Relaxed structures: Fm-3m Ag(110) on R-3m BaTiF6(11-20)

5 cells of Ag(110) on 2 of BaTiF6(11-20), with [1-11] along [0001]; the film is strained by +1.8% and +1.5% in the plane and −1.0% along its normal. The learned potential PET-MAD placed the film on the substrate, for up to three pairs of terminations. DFT then relaxed up to 6 Å on each side of the interface, with the rest of the substrate held and the rest of the film rigid, and the same atoms of each slab alone.

The interface (Ag40Ba10F60Ti10), relaxed in r2SCAN+rVV10:
120
Lattice="3.5257 6.2508 0 -6.2128 6.2508 0 0 0 43.2" pbc="T T F"
F 0.609 2.34 6.932
F -1.955 3.907 6.924
F -0.735 8.591 6.932
F -3.299 10.158 6.924
Ti -3.104 3.125 8.119
F -3.97 4.808 8.137
F 0.899 4.808 8.137
F -3.584 7.693 8.131
F 1.285 7.693 8.131
Ti -4.447 9.376 8.119
Ba -6.211 6.252 8.335
Ba -1.342 6.252 8.335
F 0.617 2.492 9.5
F -1.95 3.761 9.493
F -0.727 8.743 9.5
F -3.294 10.012 9.493
F -4.976 5.633 10.64
F -0.107 5.633 10.64
F -2.584 6.868 10.637
F 2.286 6.868 10.637
Ba -0.672 3.125 11.927
F -3.033 4.532 11.927
F 1.836 4.532 11.927
Ti -3.778 6.251 11.927
Ti 1.091 6.251 11.927
F -4.524 7.97 11.927
F 0.346 7.97 11.927
Ba -2.015 9.376 11.927
F -4.984 5.633 13.221
F -0.115 5.633 13.221
F -2.572 6.869 13.221
F 2.297 6.869 13.221
F 0.557 2.507 14.307
F -1.9 3.744 14.307
F -0.787 8.758 14.307
F -3.244 9.994 14.307
Ba 0 0 15.6
Ti -3.106 3.125 15.6
Ti 1.763 3.125 15.6
F -3.852 4.844 15.6
F 1.017 4.844 15.6
Ba -1.343 6.251 15.6
F -3.704 7.657 15.6
F 1.165 7.657 15.6
F 0.557 2.507 16.894
F -1.9 3.744 16.894
F -0.787 8.758 16.894
F -3.244 9.994 16.894
F -4.984 5.633 17.98
F -0.115 5.633 17.98
F -2.572 6.869 17.98
F 2.297 6.869 17.98
Ba -0.681 3.125 19.292
F -3.024 4.539 19.281
F 1.847 4.536 19.279
Ti 1.092 6.245 19.257
Ti -3.778 6.252 19.257
F -4.536 7.961 19.288
F 0.335 7.958 19.295
Ba -2.009 9.376 19.292
F -4.961 5.615 20.589
F -0.102 5.605 20.576
F -2.573 6.892 20.567
F 2.283 6.876 20.582
F 0.564 2.487 21.704
F -1.965 3.788 21.729
F -3.294 10.019 21.699
F -0.752 8.742 21.753
Ba -1.346 6.267 22.839
Ba 3.511 6.239 22.86
Ti 1.745 3.125 23.019
Ti -3.103 3.135 23.084
F -3.954 4.822 23.147
F 0.928 4.823 23.078
F -3.632 7.682 23.055
F 1.251 7.689 23.114
F 0.579 2.377 24.279
F -1.9 3.884 24.296
F -0.748 8.672 24.346
F -3.286 10.078 24.286
Ag -1.465 10.032 26.44
Ag -0.605 1.282 26.493
Ag -2.329 5.065 26.479
Ag 0.324 6.296 26.461
Ag -4.13 8.757 26.512
Ag -4.575 6.264 27.748
Ag -0.129 3.8 27.812
Ag 2.525 5.037 27.768
Ag -1.912 7.526 27.778
Ag 0.734 8.797 27.812
Ag -1.488 10.033 29.24
Ag -0.57 1.29 29.271
Ag -2.358 5.038 29.268
Ag 0.299 6.291 29.269
Ag -4.135 8.783 29.265
Ag -4.574 6.283 30.647
Ag -0.141 3.79 30.671
Ag 2.515 5.038 30.651
Ag -1.922 7.538 30.656
Ag 0.727 8.789 30.667
Ag -0.578 1.287 32.12
Ag -2.358 5.038 32.12
Ag 0.295 6.288 32.12
Ag -4.138 8.788 32.12
Ag -1.485 10.039 32.12
Ag -0.137 3.791 33.519
Ag 2.516 5.041 33.519
Ag -4.57 6.291 33.519
Ag -1.917 7.541 33.519
Ag 0.736 8.791 33.519
Ag -0.578 1.288 35.015
Ag -2.358 5.039 35.015
Ag 0.295 6.289 35.015
Ag -4.138 8.789 35.015
Ag -1.485 10.04 35.015
Ag -0.144 3.788 36.294
Ag 2.509 5.039 36.294
Ag -4.577 6.289 36.294
Ag -1.924 7.539 36.294
Ag 0.729 8.789 36.294

The strained slab of Fm-3m Ag(110) alone (Ag40), relaxed in r2SCAN+rVV10:
40
Lattice="3.5257 6.2508 0 -6.2128 6.2508 0 0 0 23.04" pbc="T T F"
Ag -0.585 1.288 6.596
Ag -2.365 5.039 6.596
Ag 0.288 6.289 6.596
Ag -4.145 8.788 6.595
Ag -1.492 10.04 6.595
Ag -0.149 3.788 7.89
Ag 2.504 5.037 7.889
Ag -4.582 6.288 7.89
Ag -1.929 7.539 7.89
Ag 0.724 8.789 7.89
Ag -0.587 1.286 9.384
Ag -2.366 5.037 9.384
Ag 0.287 6.287 9.384
Ag -4.147 8.787 9.384
Ag -1.494 10.038 9.384
Ag -0.15 3.786 10.772
Ag 2.502 5.036 10.772
Ag -4.583 6.286 10.772
Ag -1.93 7.537 10.772
Ag 0.722 8.787 10.772
Ag -0.587 1.285 12.238
Ag -2.367 5.036 12.238
Ag 0.286 6.286 12.238
Ag -4.146 8.786 12.238
Ag -1.494 10.037 12.238
Ag -0.145 3.789 13.636
Ag 2.508 5.039 13.636
Ag -4.578 6.289 13.636
Ag -1.925 7.539 13.636
Ag 0.728 8.789 13.636
Ag -0.586 1.286 15.133
Ag -2.366 5.037 15.133
Ag 0.287 6.287 15.133
Ag -4.146 8.787 15.133
Ag -1.493 10.037 15.133
Ag -0.152 3.786 16.412
Ag 2.501 5.037 16.412
Ag -4.585 6.287 16.412
Ag -1.932 7.537 16.412
Ag 0.721 8.787 16.412
